Relaxed structures from a DFT study of the gas-phase ligand exchange TiI4 + AlCl3 → TiClI3 + AlCl2I

They can include metastable forms and fragments. Learned potentials proposed many of the starting structures.

A free molecule (4 I and 1 Ti atoms, singlet), relaxed in ωB97X-D3(BJ):
5
pbc="F F F"
Ti 0.002 0.002 0.001
I -0.127 1.424 2.042
I -2.274 -0.817 -0.588
I 1.489 -1.947 0.439
I 0.911 1.338 -1.894

A free molecule (1 Cl, 3 I and 1 Ti atoms, singlet), relaxed in ωB97X-D3(BJ):
5
pbc="F F F"
Ti -0.035 0.07 -0.027
Cl -0.953 1.868 -0.779
I -1.792 -1.569 0.634
I 1.401 -0.959 -1.785
I 1.379 0.59 1.958

The products' complex (1 Al, 3 Cl, 4 I and 1 Ti atoms, singlet), relaxed in ωB97X-D3(BJ):
9
pbc="F F F"
Ti -0.926 -0.589 0.934
I 1.44 -0.293 -3.156
I -0.407 -1.829 3.06
I -3.16 0.31 1.658
I -1.438 -2.35 -0.713
Al 1.31 0.991 -1.085
Cl 1.512 -0.339 0.682
Cl 2.469 2.706 -0.846
Cl -0.8 1.394 -0.536

An intermediate (1 Al, 3 Cl, 4 I and 1 Ti atoms, singlet), relaxed in ωB97X-D3(BJ):
9
pbc="F F F"
Ti -0.181 -1.232 0.828
I -2.422 -2.151 1.504
I 1.069 -3.421 0.886
I 1.308 -0.675 -1.398
I 0.81 -0.023 2.741
Al 0.145 1.614 -1.263
Cl -0.563 2.216 -3.129
Cl 1.306 2.928 -0.131
Cl -1.47 0.744 -0.038
